Relaxed structures from a DFT study of SiI2 adsorbed on Si-terminated C54-TiSi2(111) precovered with 17.6 Si per nm²

They can include metastable forms and reference structures, such as a clean host or a free molecule. Learned potentials proposed many of the starting structures, and made any amorphous part.

A slab (I2Si73Ti24), relaxed in rev-vdW-DF2 with the first 30 atoms held:
99
Lattice="11.8869 0 0 -3.2621 11.4608 0 0 0 25" pbc="T T F"
Si 0.07 2.651 6
Si 6.014 2.651 6
Si 2.945 6.471 6
Si 8.889 6.471 6
Si -0.123 10.292 6
Si 5.82 10.292 6
Si 3.042 1.896 6.934
Si 8.986 1.896 6.934
Si -0.026 5.716 6.934
Si 5.917 5.716 6.934
Si 2.849 9.536 6.934
Si 8.792 9.536 6.934
Ti 5.072 0.384 7.256
Ti 11.016 0.384 7.256
Ti 2.004 4.204 7.256
Ti 7.947 4.204 7.256
Ti -1.065 8.024 7.256
Ti 4.879 8.024 7.256
Ti -0.968 3.448 8.19
Ti 4.975 3.448 8.19
Ti 1.907 7.269 8.19
Ti 7.85 7.269 8.19
Ti -1.162 11.089 8.19
Ti 4.782 11.089 8.19
Si 1.062 1.936 8.512
Si 7.005 1.936 8.512
Si 3.937 5.757 8.512
Si 9.88 5.757 8.512
Si 0.868 9.577 8.512
Si 6.812 9.577 8.512
Si 3.996 1.217 9.416
Si 9.957 1.211 9.429
Si 0.935 5.034 9.424
Si 6.852 5.011 9.43
Si -2.127 8.852 9.411
Si 3.789 8.859 9.422
Si 2.908 3.468 9.744
Si 8.845 3.482 9.731
Si -0.168 7.28 9.665
Si 5.752 7.289 9.686
Si 2.698 11.121 9.695
Si 8.654 11.089 9.703
Si 5.893 2.671 10.616
Si 2.92 6.547 10.616
Si 8.838 6.486 10.618
Si -0.231 10.304 10.605
Si 5.722 10.318 10.64
Si 0.018 2.724 10.657
Ti 2.04 1.143 11.038
Ti 7.956 1.194 11.028
Ti 7.744 8.767 10.964
Ti -1.019 5.01 11.099
Ti 4.868 4.958 11.068
Ti 1.801 8.838 11.083
Ti 4.907 0.341 11.937
Ti -1.178 8.007 11.881
Ti 10.888 0.368 11.964
Ti 1.896 4.214 11.993
Si 6.805 6.518 11.977
Si 0.942 6.577 11.955
Ti 4.771 7.983 12.006
Si 9.894 2.73 12.116
Ti 7.852 4.197 12.057
Si -2.224 10.293 12.094
Si 3.749 10.397 12.066
Si 3.956 2.704 12.268
Si 0.844 2.009 12.988
Si 6.67 1.915 13.096
Si 6.703 9.671 13.066
Si 3.565 5.91 13.152
Si 0.519 9.616 13.207
Si 9.843 5.812 13.309
Si 8.566 8.035 13.279
Si 8.753 0.473 13.423
Si 2.689 8.359 13.521
Si 2.668 0.354 13.551
Si 5.596 4.12 13.579
Si 0.236 5.329 13.863
Si 7.45 5.815 14.264
Si -2.921 11.16 14.283
Si 10.725 1.616 14.516
Si 9.019 3.374 14.457
Si 3.916 10.344 14.508
Si 5.315 6.778 14.593
Si 3.245 3.494 14.691
Si 0.842 3.337 14.911
Si 1.596 6.933 15.105
Si 6.051 0.83 15.154
Si 5.756 8.972 15.182
Si -1.93 7.739 15.29
Si 3.766 1.244 15.428
Si 6.854 3.034 15.453
Si 0.158 8.841 15.456
Si 8.124 9.265 15.472
Si 9.272 5.465 15.781
Si 3.538 5.641 15.776
Si 0.146 10.829 16.85
I -1.958 10.976 18.203
I 2.075 10.609 18.443

A slab (I2Si73Ti24), relaxed in rev-vdW-DF2 with the first 30 atoms held:
99
Lattice="11.8869 0 0 -3.2621 11.4608 0 0 0 25" pbc="T T F"
Si 0.07 2.651 6
Si 6.014 2.651 6
Si 2.945 6.471 6
Si 8.889 6.471 6
Si -0.123 10.292 6
Si 5.82 10.292 6
Si 3.042 1.896 6.934
Si 8.986 1.896 6.934
Si -0.026 5.716 6.934
Si 5.917 5.716 6.934
Si 2.849 9.536 6.934
Si 8.792 9.536 6.934
Ti 5.072 0.384 7.256
Ti 11.016 0.384 7.256
Ti 2.004 4.204 7.256
Ti 7.947 4.204 7.256
Ti -1.065 8.024 7.256
Ti 4.879 8.024 7.256
Ti -0.968 3.448 8.19
Ti 4.975 3.448 8.19
Ti 1.907 7.269 8.19
Ti 7.85 7.269 8.19
Ti -1.162 11.089 8.19
Ti 4.782 11.089 8.19
Si 1.062 1.936 8.512
Si 7.005 1.936 8.512
Si 3.937 5.757 8.512
Si 9.88 5.757 8.512
Si 0.868 9.577 8.512
Si 6.812 9.577 8.512
Si 4.006 1.185 9.424
Si 9.95 1.186 9.434
Si 0.953 5.043 9.405
Si 6.875 5.024 9.435
Si -2.124 8.819 9.44
Si 3.803 8.847 9.435
Si 2.889 3.441 9.624
Si 8.846 3.451 9.737
Si -0.14 7.276 9.727
Si 5.765 7.278 9.692
Si 8.662 11.065 9.708
Si 2.733 11.115 9.75
Si -0.013 2.685 10.601
Si 5.968 2.695 10.648
Si 2.817 6.506 10.6
Si 8.762 6.491 10.644
Si -0.218 10.306 10.652
Si 5.701 10.304 10.695
Ti -1.07 4.993 10.912
Ti 2.001 1.151 11.027
Ti 4.862 4.99 11.035
Ti 8.003 1.186 11.102
Ti 1.808 8.839 11.058
Ti 7.755 8.786 11.064
Ti 1.907 4.189 11.834
Ti 4.721 7.983 11.935
Ti 4.913 0.399 11.98
Ti 10.966 0.354 11.962
Si 3.932 2.734 11.966
Ti 7.788 4.195 12.043
Ti -1.132 7.963 11.991
Si 9.948 2.759 12.144
Si 6.758 6.552 12.128
Si -2.186 10.286 12.15
Si 0.959 6.534 12.259
Si 3.76 10.389 12.286
Si 9.706 5.782 13.043
Si 0.853 2.117 13.1
Si 6.891 1.881 13.245
Si -0.107 4.384 13.22
Si 3.5 5.815 13.16
Si 6.622 9.608 13.174
Si 0.608 9.656 13.254
Si 5.556 4.21 13.438
Si 2.656 8.172 13.38
Si 2.773 0.432 13.502
Si 8.581 8.056 13.509
Si 8.995 0.518 13.551
Si 9.299 3.627 14.303
Si 4.343 2.041 14.365
Si 2.563 3.684 14.44
Si 7.471 5.974 14.442
Si 5.283 6.971 14.493
Si -2.384 10.879 14.529
Si -0.493 7.259 14.591
Si 11.179 1.184 14.703
Si 3.91 10.593 14.755
Si 7.143 3.59 15.168
Si 5.781 9.102 15.331
Si -0.903 4.917 15.398
Si 1.791 7.074 15.376
Si 1.841 9.428 15.367
Si 6.29 1.321 15.549
Si -2.286 8.759 15.524
Si 3.64 5.535 15.726
Si 0.611 2.96 15.839
Si 7.62 8.951 16.851
I 7.259 6.895 18.23
I 7.72 10.944 18.354

A slab (I2Si73Ti24), relaxed in rev-vdW-DF2 with the first 30 atoms held:
99
Lattice="11.8869 0 0 -3.2621 11.4608 0 0 0 25" pbc="T T F"
Si 0.07 2.651 6
Si 6.014 2.651 6
Si 2.945 6.471 6
Si 8.889 6.471 6
Si -0.123 10.292 6
Si 5.82 10.292 6
Si 3.042 1.896 6.934
Si 8.986 1.896 6.934
Si -0.026 5.716 6.934
Si 5.917 5.716 6.934
Si 2.849 9.536 6.934
Si 8.792 9.536 6.934
Ti 5.072 0.384 7.256
Ti 11.016 0.384 7.256
Ti 2.004 4.204 7.256
Ti 7.947 4.204 7.256
Ti -1.065 8.024 7.256
Ti 4.879 8.024 7.256
Ti -0.968 3.448 8.19
Ti 4.975 3.448 8.19
Ti 1.907 7.269 8.19
Ti 7.85 7.269 8.19
Ti -1.162 11.089 8.19
Ti 4.782 11.089 8.19
Si 1.062 1.936 8.512
Si 7.005 1.936 8.512
Si 3.937 5.757 8.512
Si 9.88 5.757 8.512
Si 0.868 9.577 8.512
Si 6.812 9.577 8.512
Si 3.997 1.205 9.406
Si 9.959 1.214 9.427
Si 0.93 5.041 9.432
Si 6.858 5.022 9.425
Si -2.134 8.836 9.413
Si 3.792 8.853 9.421
Si 2.884 3.463 9.685
Si 8.853 3.485 9.731
Si -0.147 7.28 9.7
Si 5.748 7.282 9.684
Si 2.703 11.126 9.697
Si 8.646 11.077 9.698
Si 2.882 6.53 10.606
Si 8.839 6.487 10.626
Si -0.226 10.297 10.605
Si 5.71 10.312 10.646
Si -0.002 2.732 10.658
Si 5.953 2.689 10.653
Ti 1.998 1.114 10.982
Ti 7.971 1.188 11.037
Ti 7.736 8.768 10.972
Ti 4.871 4.959 11.058
Ti 1.808 8.845 11.056
Ti -0.992 5.035 11.153
Ti 4.892 0.381 11.918
Ti -1.184 7.999 11.893
Ti 10.884 0.365 11.97
Si 3.88 2.694 12.009
Ti 1.905 4.215 11.953
Si 6.798 6.529 11.982
Ti 4.76 7.986 11.998
Si 9.901 2.73 12.136
Ti 7.871 4.214 12.061
Si 0.99 6.634 12.125
Si -2.23 10.279 12.084
Si 3.717 10.403 12.099
Si 0.866 1.994 12.972
Si 6.822 1.942 13.133
Si 3.524 5.92 13.125
Si 6.681 9.67 13.069
Si 0.522 9.629 13.168
Si 9.805 5.823 13.31
Si 8.588 8.072 13.329
Si 2.575 0.274 13.515
Si 8.758 0.451 13.464
Si 2.691 8.415 13.518
Si 5.754 4.217 13.611
Si 0.141 5.134 13.829
Si 4.318 1.582 14.33
Si 7.45 5.915 14.31
Si -2.964 11.169 14.296
Si 3.091 3.65 14.407
Si 10.68 1.638 14.489
Si 8.981 3.373 14.489
Si 3.825 10.479 14.55
Si 5.255 6.803 14.588
Si 1.515 6.824 14.933
Si 0.796 3.205 14.971
Si 5.654 9.017 15.162
Si 6.804 2.781 15.363
Si -1.927 7.841 15.399
Si 0.251 8.794 15.396
Si 8.056 9.294 15.496
Si 9.322 5.501 15.746
Si 3.48 5.628 15.761
Si 5.813 0.573 15.853
Si 1.072 10.471 16.931
I 2.326 0.232 17.81
I 2.291 9.252 18.744

A slab (I2Si73Ti24), relaxed in rev-vdW-DF2 with the first 30 atoms held:
99
Lattice="11.8869 0 0 -3.2621 11.4608 0 0 0 25" pbc="T T F"
Si 0.07 2.651 6
Si 6.014 2.651 6
Si 2.945 6.471 6
Si 8.889 6.471 6
Si -0.123 10.292 6
Si 5.82 10.292 6
Si 3.042 1.896 6.934
Si 8.986 1.896 6.934
Si -0.026 5.716 6.934
Si 5.917 5.716 6.934
Si 2.849 9.536 6.934
Si 8.792 9.536 6.934
Ti 5.072 0.384 7.256
Ti 11.016 0.384 7.256
Ti 2.004 4.204 7.256
Ti 7.947 4.204 7.256
Ti -1.065 8.024 7.256
Ti 4.879 8.024 7.256
Ti -0.968 3.448 8.19
Ti 4.975 3.448 8.19
Ti 1.907 7.269 8.19
Ti 7.85 7.269 8.19
Ti -1.162 11.089 8.19
Ti 4.782 11.089 8.19
Si 1.062 1.936 8.512
Si 7.005 1.936 8.512
Si 3.937 5.757 8.512
Si 9.88 5.757 8.512
Si 0.868 9.577 8.512
Si 6.812 9.577 8.512
Si 3.977 1.201 9.422
Si 9.957 1.214 9.439
Si 0.936 5.023 9.448
Si 6.874 5.019 9.422
Si -2.132 8.824 9.412
Si 3.803 8.85 9.427
Si 2.915 3.442 9.681
Si 8.862 3.479 9.745
Si -0.13 7.273 9.719
Si 5.752 7.274 9.684
Si 2.697 11.112 9.692
Si 8.639 11.085 9.701
Si 5.918 2.678 10.594
Si 2.864 6.539 10.616
Si -0.259 10.315 10.612
Si -0.013 2.711 10.655
Si 8.863 6.457 10.665
Si 5.706 10.316 10.66
Ti 7.729 8.744 10.946
Ti 4.902 4.995 11.028
Ti 1.786 8.848 11.026
Ti 2.005 1.173 11.1
Ti 7.96 1.212 11.081
Ti -0.96 5.037 11.212
Ti 4.857 0.334 11.898
Ti 10.867 0.412 11.941
Ti 1.97 4.199 11.881
Ti -1.171 7.998 11.93
Ti 7.756 4.146 11.995
Si 6.853 6.534 12.031
Ti 4.788 8.017 11.998
Si -2.293 10.308 12.046
Si 3.998 2.691 12.109
Si 3.691 10.393 12.092
Si 9.886 2.799 12.18
Si 1.022 6.615 12.235
Si 6.581 1.866 13.15
Si 3.596 5.962 13.093
Si 6.748 9.684 13.075
Si 0.912 2.155 13.188
Si 0.534 9.61 13.186
Si 8.574 8.025 13.313
Si 8.685 0.401 13.439
Si 2.66 8.371 13.425
Si 2.587 0.288 13.609
Si 5.593 4.123 13.552
Si -1.541 6.025 13.595
Si 0.472 4.644 13.896
Si 3.269 3.605 14.3
Si 7.604 5.796 14.252
Si -2.994 11.068 14.264
Si 10.591 1.547 14.401
Si 8.953 3.519 14.418
Si 5.403 6.747 14.549
Si -0.904 8.207 14.648
Si 3.85 10.372 14.562
Si 1.524 6.688 14.81
Si 5.719 8.97 15.102
Si 5.966 0.878 15.341
Si 3.657 1.453 15.302
Si 6.824 3.052 15.4
Si 8.194 9.089 15.441
Si 0.34 2.86 15.473
Si 1.299 8.971 15.54
Si 3.541 5.588 15.62
Si 9.448 5.467 15.771
Si 1.973 1.84 16.893
I -2.202 11.308 18.083
I 2.623 3.517 18.621
